Relaxed surfaces of Bi7Ta3O18 (P1)

Miller indices refer to the conventional cell with roughly a = 6.6 Å, b = 7.6 Å, c = 16.5 Å, alpha = 103.2°, beta = 93.7°, gamma = 90.1°. A slab's termination, or an adsorbate's site, needn't be the most stable one. Unless it was free, the lattice is the bulk crystal's, which may come from another functional.

A (001) slab (14 Bi, 36 O and 6 Ta atoms), relaxed in r2SCAN with the first 27 atoms held:
56
Lattice="6.6554 0 0 -0.0082 7.613 0 0 0 31.0143" pbc="T T F"
Bi 3.321 0.015 11.949
Ta 6.456 1.916 11.921
Ta 6.473 5.702 11.957
O 6.064 0.003 12.127
O 4.579 2.272 12.066
Bi 2.96 3.814 12.13
O 4.597 5.336 12.141
O 0.404 2.139 13.724
O 0.502 5.496 13.701
O 1.407 0.03 15.279
O 2.885 2.356 15.376
Bi 4.636 3.934 15.434
O 2.906 5.358 15.45
Bi 4.25 0.006 15.545
Ta 1.069 1.933 15.548
Ta 1.021 5.756 15.626
O 5.657 6.025 15.906
O 0.595 3.835 15.963
O 5.69 1.586 16.073
O 4.549 3.762 17.511
O 3.959 0.118 17.6
O 1.135 1.62 17.579
O 1.152 6.075 17.574
Bi 5.57 1.864 18.345
Bi 2.216 3.822 18.409
Bi 2.1 0.001 18.856
Bi 5.507 5.596 18.915
O 4.503 5.614 7.81
O 0.976 7.571 8.194
O 0.833 3.861 8.339
Bi 5.421 7.493 8.496
Bi 5.4 4.063 8.932
Bi 2.068 5.702 9.014
Bi 1.737 1.876 9.104
O 6.405 1.637 9.934
O 6.186 5.886 9.867
O 3.678 7.605 9.935
O 3.133 3.884 10.094
O 1.765 6.1 11.325
O 1.85 1.622 11.446
O 0.174 3.821 11.502
O 3.235 5.466 19.492
O 3.321 2.263 19.587
O 0.331 3.791 19.703
O 6.383 0 19.776
O 5.262 5.332 21.161
O 3.619 0.07 21.328
Ta 3.331 1.997 21.431
O 1.361 6.058 21.741
O 1.401 1.59 21.791
Bi 0.23 3.885 21.841
Ta 3.351 5.748 21.831
Bi 6.527 0.038 21.898
O 5.156 2.269 21.862
O 2.776 3.807 21.878
O 3.838 5.921 23.497

A (001) slab (14 Bi, 36 O and 6 Ta atoms), relaxed in r2SCAN with the first 26 atoms held:
56
Lattice="6.6554 0 0 -0.0082 7.613 0 0 0 31.0791" pbc="T T F"
Bi 3.456 0.006 12.135
Bi 0.146 5.662 12.071
Bi 0.091 1.78 12.641
Bi 3.331 3.798 12.582
O 1.411 0.022 13.089
O 4.336 1.582 13.436
O 1.087 3.744 13.385
O 4.312 6.124 13.494
O 6.527 1.535 14.912
O 4.952 3.824 14.98
O 6.532 6.026 15.209
Ta 4.559 5.701 15.414
Ta 4.523 1.918 15.46
Bi 0.999 3.863 15.55
Bi 1.382 7.564 15.496
O 2.681 2.315 15.62
O 2.64 5.342 15.604
O 4.292 0.017 15.9
O 5.07 2.259 17.291
O 4.878 5.383 17.378
O 0.944 0.053 17.745
O 0.853 3.817 18.239
Bi 5.453 7.58 18.422
Bi 5.411 3.828 18.804
Bi 1.853 1.906 19.062
Bi 1.894 5.691 19.085
O 1.684 5.935 7.487
Bi 5.689 0.064 9.058
O 4.142 1.582 9.13
O 0.418 2.225 9.082
O 2.775 3.806 9.099
Ta 2.193 5.748 9.143
Bi 5.28 3.928 9.151
O 4.19 6.048 9.209
Ta 2.227 1.986 9.533
O 1.968 0.055 9.685
O 0.305 5.337 9.852
O 5.834 0.02 11.18
O 5.145 3.787 11.244
O 2.231 2.252 11.392
O 2.337 5.452 11.492
O 6.415 5.961 19.611
O 6.555 1.529 19.915
O 3.302 0.277 20.064
O 2.719 3.547 20.293
O 6.437 3.782 21.329
O 1.663 6.018 21.313
Ta 6.273 1.888 21.812
O 4.352 5.424 21.906
Ta 6.402 5.67 21.922
O 5.727 7.596 21.967
Bi 3.348 7.406 22.094
Bi 2.933 3.758 22.365
O 4.49 2.263 22.497
O 1.276 1.783 22.563
O 0.243 5.437 23.579

A (10-1) slab (28 Bi, 72 O and 12 Ta atoms), relaxed in r2SCAN with the first 48 atoms held:
112
Lattice="7.613 0 0 -3.803 17.0848 0 0 0 29.6879" pbc="T T F"
Bi 3.757 1.739 11.763
Ta 1.906 15.718 11.816
Bi -0.005 12.226 11.856
Ta -1.924 15.687 11.868
O -0.015 5.002 12.113
O 3.817 8.999 12.077
O 2.166 3.338 12.241
O -1.501 13.789 12.243
O 5.396 3.358 12.254
O 1.57 13.739 12.28
O 3.811 15.399 12.376
O -1.471 9.561 13.451
O 1.531 9.639 13.451
O 2.198 5.459 13.715
O 5.396 5.486 13.704
O -0.009 2.217 13.766
O 3.903 12.01 13.762
O -1.601 16.119 13.804
O 1.52 15.834 13.89
O 3.841 1.776 14.006
O -0.068 12.115 14.352
Bi 1.864 3.349 14.488
Bi 5.693 3.314 14.452
Bi -0.013 6.507 14.553
Bi 3.79 10.153 14.689
Bi 1.766 13.75 14.818
Bi 3.847 16.797 14.758
Bi 3.8 6.449 14.949
Bi 0.105 10.172 15.095
Bi -1.966 13.229 15.055
Bi -0.065 16.869 15.142
O 0.012 4.534 15.211
O 3.728 14.772 15.529
O 3.785 4.609 15.849
O 2.194 10.945 15.915
O -2.244 11.112 15.889
O 0.006 14.594 15.926
O 1.507 7.037 16.104
O 6.056 6.96 16.108
O 1.515 0.285 16.298
O 6.1 0.312 16.329
O 0.003 11.503 17.406
O -2.213 13.207 17.403
O 2.242 13.208 17.426
O 3.785 7.488 17.494
O 3.801 1.088 17.766
O 1.553 2.678 17.858
Bi 3.78 14.723 17.912
O 4.032 10.166 7.627
Bi 3.766 8.277 8.429
Bi 0.032 4.28 8.531
Bi 3.876 14.794 8.677
Bi -2.121 11.083 8.798
O 4.123 12.773 9.103
O 0.153 2.397 9.156
O 5.372 8.946 9.595
O 2.304 8.875 9.684
O 6.062 4.848 9.809
O 1.52 5.018 9.807
O 2.35 15.101 10.04
O -2.285 15.33 9.997
O -2.294 11.097 11.011
O -0.029 9.597 11.166
O 3.789 5.498 11.341
O 2.145 11.181 11.264
Bi 0.054 2.078 11.471
Ta 1.834 9.206 11.533
O 0.02 16.095 11.546
O 1.658 0.589 11.643
Ta 5.685 5.292 11.602
Ta 1.874 5.402 11.627
Bi 3.711 12.571 11.57
O 6.037 0.512 11.719
O 5.993 7.206 11.683
Ta -1.922 9.074 11.675
O 1.587 7.261 11.794
Ta 5.716 7.413 17.92
Ta 1.839 7.476 17.924
O -1.662 9.318 17.925
Ta -1.909 11.222 17.94
Ta 1.95 11.296 17.874
O 6.031 2.691 18.003
Bi 3.729 3.864 17.984
Bi 0.01 4.251 17.971
O 1.643 9.321 17.95
Ta 5.693 0.835 18.105
Ta 1.796 0.73 18.208
Bi -0.118 14.344 18.156
O 3.827 11.052 18.288
O -0.024 7.027 18.369
O -1.637 15.826 18.375
O -0.046 0.306 18.62
O 2.191 5.422 18.552
O 5.356 5.456 18.566
O 1.478 15.872 18.687
O -1.455 11.79 19.731
O 1.561 11.526 19.765
O 2.217 7.546 19.996
O 5.364 7.593 19.993
O 2.264 1.067 20.067
O 0.002 4.452 20.1
O 5.338 0.936 20.191
O 3.784 4.116 20.407
O 0.421 14.081 20.646
Bi 1.998 5.396 20.747
Bi 5.554 5.411 20.74
Bi 1.719 15.835 20.903
Bi 3.782 8.403 21.079
Bi 0.107 12.102 21.068
Bi 3.711 1.489 21.423
O 3.816 6.596 22.003
O 0.19 16.59 22.045

A (010) slab (28 Bi, 72 O and 12 Ta atoms), relaxed in r2SCAN with the first 52 atoms held:
112
Lattice="6.6554 0 0 1.2311 16.6412 0 0 0 29.8557" pbc="T T F"
O 1.014 0.285 11.739
O 6.301 2.879 11.801
Bi 3.085 1.073 11.862
O 6.421 9.064 12.053
O 4.296 15.41 12.097
Bi 4.562 7.814 12.225
O 2.318 7.02 12.356
Ta 2.262 15.003 12.508
O 6.183 5.486 12.797
O 7.042 14.943 12.887
Bi 2.23 4.94 12.965
O 1.496 10.885 13.134
O 2.867 13.299 13.136
Ta 3.531 11.475 13.352
O 2.084 2.31 13.534
O 3.597 9.426 13.51
Bi 6.642 1.764 13.674
O 5.348 11.74 13.724
Bi 1.377 8.737 13.923
O 4.189 0.622 13.953
O 2.631 15.868 14.249
O 3.871 5.224 14.418
Bi 5.422 15.233 14.403
Ta 5.79 5.491 14.724
O 5.543 7.457 14.698
O 6.109 3.506 14.862
O 1.108 5.765 14.994
O 3.057 11.506 15.298
Bi 7.098 12.044 15.273
Bi 3.125 1.915 15.552
O 7.011 9.981 15.58
Bi 4.679 9.122 15.843
O 7.059 15.57 15.887
O 0.991 1.301 16.003
O 2.634 8.196 16.077
Ta 2.28 15.832 16.201
O 2.964 14.087 16.399
O 4.292 16.446 16.389
Bi 2.613 5.836 16.556
O 5.515 5.458 16.713
O 5.369 12.353 16.664
Ta 3.483 12.272 17.091
Bi 6.684 2.992 17.24
O 2.167 3.67 17.17
O 1.464 12.061 17.417
O 4.813 1.612 17.597
O 5.559 8.215 17.674
Bi 1.314 9.033 17.686
O 3.614 10.449 17.846
O 1.095 6.767 17.965
O 1.863 16.103 18.104
Bi 5.775 16.279 18.075
O 5.009 0.976 7.843
Bi 3.037 0.484 7.922
O 3.101 9.973 7.997
Bi 0.858 10.349 8.025
O 1.188 13.234 8.089
O 7.061 8.323 8.383
O 1.879 15.991 8.556
Bi 4.674 7.663 8.669
O 4.338 15.203 8.931
O 2.971 6.328 8.967
Ta 2.406 14.189 8.97
O 3.678 12.67 9.15
O 5.295 3.893 9.305
O 5.608 10.618 9.325
Bi 6.382 1.082 9.431
Bi 3.068 4.129 9.364
O 2.599 1.717 9.576
Ta 3.739 10.824 9.57
O 1.636 10.635 10.017
Bi 1.323 7.285 10.151
O 5.677 6.566 10.256
O 3.841 8.744 10.319
O 1.11 4.935 10.506
Bi 5.676 14.654 10.566
O 6.217 16.628 10.592
O 1.799 14.197 10.746
Ta 5.908 4.526 10.97
O 3.834 4.499 11.359
Bi 6.702 11.076 11.477
O 3.935 11.239 11.499
Ta 5.763 6.348 18.4
O 4.022 13.067 18.838
Bi 6.741 12.789 18.929
O 3.891 6.398 18.953
O 0.971 2.087 19.219
Bi 3.144 2.887 19.283
O 6.103 4.666 19.332
O 3.067 0.411 19.533
O 6.404 10.795 19.586
Bi 4.413 9.65 19.691
O 2.155 9.019 19.895
Ta 0.902 0.125 19.995
O 6.249 7.349 20.111
O 5.721 0.075 20.308
Bi 2.367 6.555 20.465
O 2.643 14.977 20.525
O 2.089 4.364 20.553
O 1.425 12.578 20.628
Ta 3.417 13.223 20.607
O 3.487 11.174 20.933
Bi 6.782 3.572 21.068
O 4.289 2.454 21.178
Bi 1.317 10.461 21.271
O 4.871 13.59 21.542
Bi 3.816 0.504 21.597
O 1.602 0.945 21.573
O 3.918 7.108 21.891
Ta 5.798 7.095 21.901
O 6.609 5.457 22.269
O 6.586 8.549 22.615

A (02-1) slab (42 Bi, 108 O and 18 Ta atoms), relaxed in r2SCAN with the first 56 atoms held:
168
Lattice="6.6554 0 0 2.4705 32.4045 0 0 0 24.9153" pbc="T T F"
O 1.103 3.913 11.266
O 5.567 5.389 11.313
O 5.377 9.649 11.276
O 7.068 12.958 11.257
O 7.348 17.649 11.306
O 5.11 19.423 11.266
O 4.836 23.722 11.343
O 2.736 25.228 11.311
O 5.535 29.87 11.336
O 3.485 31.428 11.335
O 2.972 11.398 11.416
Bi 1.322 6.183 11.512
Ta 5.754 3.365 11.649
Ta 2.288 13.142 11.622
Bi 4.365 15.942 11.613
Ta 7.029 19.613 11.625
Bi 2.616 22.956 11.588
Ta 3.502 29.38 11.643
Bi 5.555 32.167 11.635
Ta 3.492 9.472 11.674
Ta 4.77 25.753 11.658
O 1.472 9.192 11.943
O 4.3 13.696 11.945
O 2.23 15.241 11.912
O 4.106 27.577 11.865
O 6.301 1.534 11.989
O 3.912 3.205 12.045
O 3.623 7.525 11.992
O 2.347 19.818 11.95
O 6.782 21.532 12.049
O 8.281 29.234 11.999
O 6.587 25.925 12.081
O 2.084 0.584 13.546
O 2.318 5.439 13.476
Bi 4.562 6.242 13.531
Bi 6.712 9.553 13.537
O 1.871 12.97 13.537
Bi 5.783 13.148 13.549
O 6.053 15.179 13.535
Bi 1.268 16.604 13.502
Bi 3.852 19.53 13.488
Bi 5.918 22.891 13.545
O 8.25 23.788 13.485
Bi 6.661 29.17 13.541
O 3.87 29.823 13.537
Bi 6.642 0.02 13.556
Bi 2.23 3.274 13.593
O 6.183 3.844 13.555
O 6.421 7.497 13.648
O 3.869 9.819 13.562
O 3.406 17.281 13.589
O 6.754 19.126 13.554
O 3.874 21.937 13.561
O 4.296 25.337 13.56
O 6.66 31.25 13.568
Bi 8.338 25.866 13.659
O 2.271 14.967 7.318
O 4.253 27.677 7.328
O 3.779 3.411 7.392
O 3.605 7.703 7.392
O 2.897 11.345 7.43
O 2.262 20.102 7.4
O 6.561 25.874 7.449
O 6.94 21.677 7.62
O 8.301 29.026 7.624
O 5.407 1.209 7.734
Bi 1.508 6.878 7.745
O 1.425 9.03 7.694
O 4.405 13.608 7.679
Bi 2.344 22.391 7.665
O 2.848 25.362 7.674
O 3.318 31.275 7.673
Bi 6.032 32.172 7.728
O 0.824 3.019 7.767
Bi 4.298 15.737 7.809
Ta 2.373 13.156 7.926
Ta 3.449 29.317 7.913
Ta 5.561 3.228 7.992
Ta 3.416 9.522 7.96
Ta 7.139 19.655 8.016
Ta 4.761 25.839 7.952
O 5.227 19.693 8.139
O 7.209 12.863 8.222
O 7.364 17.772 8.165
O 4.845 23.886 8.152
O 5.432 30.011 8.203
O 5.793 5.159 8.263
O 5.225 9.852 8.304
Bi 2.418 3.253 9.125
Bi 8.055 25.742 9.072
Bi 0.125 0.185 9.172
O 2.553 0.849 9.215
O 7.864 23.613 9.327
O 2.445 5.777 9.424
O 3.409 21.694 9.445
Bi 5.794 22.548 9.4
Bi 6.932 29.26 9.443
O 7.349 31.375 9.362
Bi 4.814 6.533 9.547
O 6.89 7.534 9.532
Bi 5.515 12.923 9.541
Bi 3.62 19.524 9.544
Bi 6.963 9.683 9.637
O 5.476 15.074 9.64
O 3.331 16.666 9.553
O 2.707 13.52 9.721
Bi 7.814 16.288 9.654
O 5.02 26.219 9.732
O 3.216 29.078 9.728
O 5.285 2.946 9.784
O 3.046 9.221 9.76
O 7.507 20.05 9.779
O 4.266 13.548 15.111
O 6.645 25.805 15.142
O 8.273 29.242 15.125
O 6.243 1.497 15.172
O 3.848 3.402 15.199
O 3.944 7.629 15.242
O 1.534 9.178 15.151
O 1.877 15.158 15.2
O 2.268 19.607 15.2
O 6.406 21.372 15.23
O 4.171 27.589 15.317
Bi 2.793 22.735 15.414
Bi 5.616 32.242 15.446
Ta 5.877 3.524 15.536
Ta 3.662 9.663 15.483
Ta 2.146 13.15 15.459
Ta 6.879 19.374 15.536
Ta 3.665 29.444 15.521
Bi 1.091 6.418 15.619
Bi 4.787 16.585 15.562
Ta 4.598 25.728 15.56
O 3.51 31.54 15.714
O 1.137 3.853 15.834
O 4.782 23.628 15.776
O 2.703 25.281 15.788
O 5.555 29.904 15.793
O 2.861 11.385 15.887
O 7.007 12.82 15.894
O 7.13 17.451 15.853
O 4.989 18.954 15.908
O 5.648 5.431 15.964
O 5.428 10.009 15.965
O 2.151 1.393 16.869
O 3.746 21.455 16.942
O 3.232 17.079 16.964
O 7.474 31.567 17.037
Bi 6.695 0.672 17.123
Bi 2.911 3.383 17.139
O 2.677 5.732 17.061
Bi 0.822 9.616 17.1
Bi 5.004 13.284 17.078
O 5.685 15.215 17.12
O 7.529 23.62 17.101
Bi 7.472 25.65 17.127
Bi 7.481 29.531 17.117
O 5.444 2.794 17.24
O 6.831 7.675 17.203
O 2.748 13.854 17.23
Bi 1.51 15.855 17.178
Bi 3.061 19.452 17.189
Bi 5.896 22.172 17.153
Bi 4.338 7.01 17.257
O 3.06 8.95 17.263
O 7.399 20.004 17.267
O 5.275 25.821 17.315
O 2.998 29.36 17.287
